Relaxed structures: F-43m ZnS(110) on I-42d CuAlS2(110)

6 cells of ZnS(110) on 3 of CuAlS2(110), with [1-12] along [1-11]; the film is strained by −1.7% and −2.7% in the plane and +1.8% along its normal. The learned potential PET-MAD placed the film on the substrate, for up to three pairs of terminations. DFT then relaxed up to 6 Å on each side of the interface, with the rest of the substrate held and the rest of the film rigid, and the same atoms of each slab alone.

The interface (30 Al, 30 Cu, 120 S and 60 Zn atoms), relaxed in r2SCAN+rVV10:
240
Lattice="6.4192 0 0 0.1767 18.2177 0 0 0 50.4" pbc="T T F"
S 5.421 5.329 6.67
S 3.34 11.401 6.67
S 1.259 17.474 6.67
S 3.221 2.352 7.043
S 1.14 8.424 7.043
S 5.478 14.497 7.043
Cu 2.865 0.174 7.581
Al 5.089 3.421 7.591
Cu 0.784 6.247 7.581
Al 3.008 9.493 7.591
Cu 5.122 12.319 7.581
Al 0.927 15.566 7.591
Cu 4.534 5.835 8.691
Cu 2.453 11.908 8.691
Cu 0.372 17.98 8.691
S 0.036 2.184 8.851
Al 2.129 3.019 8.872
S 2.254 5.283 8.943
S 4.375 8.257 8.851
Al 6.468 9.092 8.872
S 0.174 11.355 8.943
S 2.294 14.329 8.851
Al 4.387 15.164 8.872
S 4.512 17.428 8.943
Al 3.233 0.011 10.738
S 3.211 2.269 10.738
Cu 5.379 3.022 10.697
Al 1.153 6.083 10.738
S 1.13 8.342 10.738
Cu 3.298 9.095 10.697
Al 5.491 12.156 10.738
S 5.468 14.414 10.738
Cu 1.218 15.167 10.697
S 5.436 5.323 10.767
S 3.356 11.396 10.767
S 1.275 17.468 10.767
Al 0 0 12.61
S 6.427 2.257 12.635
Cu 2.169 3.036 12.61
S 2.205 5.334 12.586
Al 4.338 6.073 12.61
S 4.346 8.33 12.635
Cu 0.088 9.109 12.61
S 0.125 11.406 12.586
Al 2.257 12.145 12.61
S 2.265 14.402 12.635
Cu 4.427 15.181 12.61
S 4.463 17.479 12.586
Cu 3.21 0 14.476
S 3.246 2.297 14.501
Al 5.379 3.036 14.476
S 5.387 5.293 14.451
Cu 1.129 6.073 14.476
S 1.165 8.37 14.501
Al 3.298 9.109 14.476
S 3.306 11.366 14.451
Cu 5.467 12.145 14.476
S 5.503 14.442 14.501
Al 1.217 15.181 14.476
S 1.225 17.439 14.451
Cu 0 0 16.342
S 0.036 2.297 16.317
Al 2.169 3.036 16.342
Cu 4.338 6.073 16.342
S 4.375 8.37 16.317
Al 0.088 9.109 16.342
Cu 2.257 12.145 16.342
S 2.294 14.442 16.317
Al 4.427 15.181 16.342
S 2.177 5.293 16.366
S 6.515 11.366 16.366
S 4.434 17.439 16.366
Al 3.21 0 18.207
S 3.217 2.257 18.183
Cu 5.379 3.036 18.207
S 5.415 5.334 18.232
Al 1.129 6.073 18.207
S 1.137 8.33 18.183
Cu 3.298 9.109 18.207
S 3.334 11.406 18.232
Al 5.467 12.145 18.207
S 5.475 14.402 18.183
Cu 1.217 15.181 18.207
S 1.253 17.479 18.232
S 4.368 8.333 20.004
S 0.145 11.392 20.012
S 4.506 17.466 20.041
Al 0.032 0.003 20.083
S 6.352 2.258 20.123
Cu 2.125 2.994 20.116
S 2.214 5.312 20.052
Al 4.346 6.068 20.088
Cu 0.099 9.091 20.098
Al 2.27 12.17 20.065
S 2.318 14.421 20.121
Cu 4.515 15.163 20.157
Al 3.301 9.119 21.833
S 1.447 17.417 21.824
Al 5.191 3.024 21.932
S 5.394 5.268 21.926
S 1.244 8.263 21.889
S 3.235 11.387 21.94
Cu 5.505 11.928 21.945
Cu 3.392 0.092 21.989
Cu 1.159 5.949 22.008
S 5.615 14.306 22.012
Al 1.295 15.168 21.996
S 3.04 2.338 22.159
Al 6.212 9.527 22.968
Cu 0.01 0.291 23.258
S 4.495 8.288 23.478
Cu 1.875 12.246 23.556
S 4.768 17.378 23.671
S 6.144 2.393 23.842
Al 4.637 15.209 23.838
Al 1.789 3.266 23.894
S 2.268 5.449 23.939
Cu 4.48 6.003 23.926
S 2.442 14.492 23.894
S 6.267 11.408 23.991
S 5.594 6.075 25.98
S 5.634 15.066 25.974
Zn 1.407 5.528 26.112
Zn 5.352 17.417 26.076
S 3.094 0.057 26.23
S 3.344 9.1 26.23
Zn 1.473 14.46 26.151
S 1.636 3.186 26.268
S 1.643 12.222 26.316
Zn 5.36 8.237 26.588
Zn 3.576 11.232 26.71
Zn 3.529 2.113 26.804
Zn 0.43 2.242 28.045
Zn 4.649 5.466 28.014
S 0.229 18.195 27.965
S 2.445 6.138 28.105
Zn 0.549 11.468 28.14
Zn 4.645 14.52 28.081
S 2.483 15.276 28.084
Zn 2.468 8.431 28.204
S 0.29 9.169 28.166
Zn 2.455 17.572 28.203
S 4.766 3.174 28.271
S 4.815 12.245 28.255
S 1.385 3.06 30.034
Zn 1.423 5.376 30.044
S 5.66 6.128 30.036
S 5.731 15.256 30.02
Zn 5.782 17.562 30.039
S 3.42 0.073 30.079
Zn 3.561 2.366 30.099
Zn 5.712 8.422 30.107
S 3.545 9.179 30.101
Zn 3.652 11.469 30.097
S 1.494 12.215 30.116
Zn 1.497 14.509 30.052
S 0.262 0.067 32.001
Zn 0.325 2.364 32.001
S 4.571 3.103 32.001
Zn 4.633 5.4 32.001
S 2.461 6.139 32.001
Zn 2.523 8.436 32.001
S 0.35 9.176 32.001
Zn 0.413 11.473 32.001
S 4.659 12.212 32.001
Zn 4.722 14.509 32.001
S 2.549 15.248 32.001
Zn 2.611 17.545 32.001
S 3.471 0.067 33.934
Zn 3.534 2.364 33.934
S 1.361 3.103 33.934
Zn 1.424 5.4 33.934
S 5.67 6.139 33.934
Zn 5.733 8.436 33.934
S 3.56 9.176 33.934
Zn 3.622 11.473 33.934
S 1.45 12.212 33.934
Zn 1.512 14.509 33.934
S 5.758 15.248 33.934
Zn 5.821 17.545 33.934
S 0.262 0.067 35.866
Zn 0.325 2.364 35.866
S 4.571 3.103 35.866
Zn 4.633 5.4 35.866
S 2.461 6.139 35.866
Zn 2.523 8.436 35.866
S 0.35 9.176 35.866
Zn 0.413 11.473 35.866
S 4.659 12.212 35.866
Zn 4.722 14.509 35.866
S 2.549 15.248 35.866
Zn 2.611 17.545 35.866
S 3.471 0.067 37.799
Zn 3.534 2.364 37.799
S 1.361 3.103 37.799
Zn 1.424 5.4 37.799
S 5.67 6.139 37.799
Zn 5.733 8.436 37.799
S 3.56 9.176 37.799
Zn 3.622 11.473 37.799
S 1.45 12.212 37.799
Zn 1.512 14.509 37.799
S 5.758 15.248 37.799
Zn 5.821 17.545 37.799
Zn 0.311 2.357 39.698
Zn 4.62 5.393 39.698
Zn 2.51 8.429 39.698
Zn 0.4 11.465 39.698
Zn 4.709 14.502 39.698
Zn 2.598 17.538 39.698
S 0.243 0.056 39.755
S 4.552 3.092 39.755
S 2.441 6.128 39.755
S 0.331 9.164 39.755
S 4.64 12.201 39.755
S 2.53 15.237 39.755
S 3.472 0.071 41.625
S 1.362 3.108 41.625
S 5.671 6.144 41.625
S 3.56 9.18 41.625
S 1.45 12.217 41.625
S 5.759 15.253 41.625
Zn 3.542 2.375 41.753
Zn 1.432 5.411 41.753
Zn 5.741 8.447 41.753
Zn 3.631 11.484 41.753
Zn 1.52 14.52 41.753
Zn 5.829 17.556 41.753
Zn 6.432 2.145 43.154
Zn 4.322 5.182 43.154
Zn 2.212 8.218 43.154
Zn 6.521 11.254 43.154
Zn 4.41 14.29 43.154
Zn 2.3 17.327 43.154
S 0.171 0.005 43.743
S 4.48 3.041 43.743
S 2.37 6.078 43.743
S 0.26 9.114 43.743
S 4.569 12.15 43.743
S 2.458 15.187 43.743

The strained slab of F-43m ZnS(110) alone (60 S and 60 Zn atoms), relaxed in r2SCAN+rVV10:
120
Lattice="6.4192 0 0 0.1767 18.2177 0 0 0 30.72" pbc="T T F"
S 3.389 0.004 6.515
S 1.279 3.041 6.515
S 5.588 6.077 6.514
S 3.478 9.113 6.514
S 1.367 12.149 6.515
S 5.677 15.186 6.515
Zn 3.227 2.144 7.104
Zn 1.117 5.181 7.104
Zn 5.426 8.217 7.104
Zn 3.316 11.254 7.104
Zn 1.206 14.289 7.105
Zn 5.514 17.326 7.104
Zn 0.34 2.375 8.508
Zn 4.649 5.411 8.508
Zn 2.539 8.447 8.508
Zn 0.428 11.484 8.508
Zn 4.737 14.52 8.508
Zn 2.627 17.556 8.509
S 0.27 0.071 8.634
S 4.578 3.107 8.635
S 2.468 6.143 8.634
S 0.358 9.18 8.634
S 4.667 12.216 8.634
S 2.556 15.252 8.635
S 3.46 0.057 10.51
S 1.35 3.093 10.509
S 5.659 6.129 10.509
S 3.548 9.166 10.509
S 1.439 12.201 10.509
S 5.747 15.238 10.509
Zn 3.528 2.358 10.56
Zn 1.417 5.395 10.56
Zn 5.726 8.431 10.56
Zn 3.616 11.467 10.56
Zn 1.506 14.503 10.56
Zn 5.815 17.54 10.56
S 0.27 0.069 12.463
Zn 0.333 2.366 12.463
S 4.579 3.105 12.463
Zn 4.641 5.402 12.463
S 2.469 6.142 12.463
Zn 2.531 8.439 12.463
S 0.358 9.178 12.463
Zn 0.421 11.475 12.463
S 4.667 12.214 12.463
Zn 4.73 14.511 12.463
S 2.557 15.251 12.463
Zn 2.619 17.547 12.463
S 3.48 0.069 14.396
Zn 3.542 2.366 14.396
S 1.369 3.105 14.396
Zn 1.432 5.402 14.396
S 5.678 6.142 14.396
Zn 5.741 8.439 14.396
S 3.568 9.178 14.396
Zn 3.631 11.475 14.396
S 1.458 12.214 14.396
Zn 1.52 14.511 14.396
S 5.767 15.251 14.396
Zn 5.829 17.547 14.396
S 0.27 0.069 16.328
Zn 0.333 2.366 16.328
S 4.579 3.105 16.328
Zn 4.641 5.402 16.328
S 2.469 6.142 16.328
Zn 2.531 8.439 16.328
S 0.358 9.178 16.328
Zn 0.421 11.475 16.328
S 4.667 12.214 16.328
Zn 4.73 14.511 16.328
S 2.557 15.251 16.328
Zn 2.619 17.547 16.328
S 3.48 0.069 18.261
Zn 3.542 2.366 18.261
S 1.369 3.105 18.261
Zn 1.432 5.402 18.261
S 5.678 6.142 18.261
Zn 5.741 8.439 18.261
S 3.568 9.178 18.261
Zn 3.631 11.475 18.261
S 1.458 12.214 18.261
Zn 1.52 14.511 18.261
S 5.767 15.251 18.261
Zn 5.829 17.547 18.261
S 0.251 0.058 20.217
Zn 0.32 2.359 20.16
S 4.56 3.094 20.217
Zn 4.628 5.395 20.16
S 2.45 6.13 20.217
Zn 2.518 8.431 20.16
S 0.339 9.167 20.217
Zn 0.408 11.468 20.16
S 4.648 12.203 20.217
Zn 4.717 14.504 20.16
S 2.538 15.239 20.217
Zn 2.607 17.54 20.16
S 3.48 0.074 22.088
S 1.37 3.11 22.088
S 5.679 6.146 22.088
S 3.569 9.183 22.088
S 1.458 12.219 22.088
S 5.767 15.255 22.088
Zn 3.55 2.377 22.215
Zn 1.44 5.413 22.215
Zn 5.749 8.45 22.215
Zn 3.639 11.486 22.215
Zn 1.528 14.522 22.215
Zn 5.837 17.559 22.215
Zn 0.021 2.148 23.616
Zn 4.33 5.184 23.616
Zn 2.22 8.22 23.616
Zn 0.11 11.257 23.616
Zn 4.418 14.293 23.616
Zn 2.308 17.329 23.616
S 0.179 0.007 24.206
S 4.488 3.044 24.206
S 2.378 6.08 24.206
S 0.268 9.116 24.206
S 4.577 12.152 24.206
S 2.466 15.189 24.206
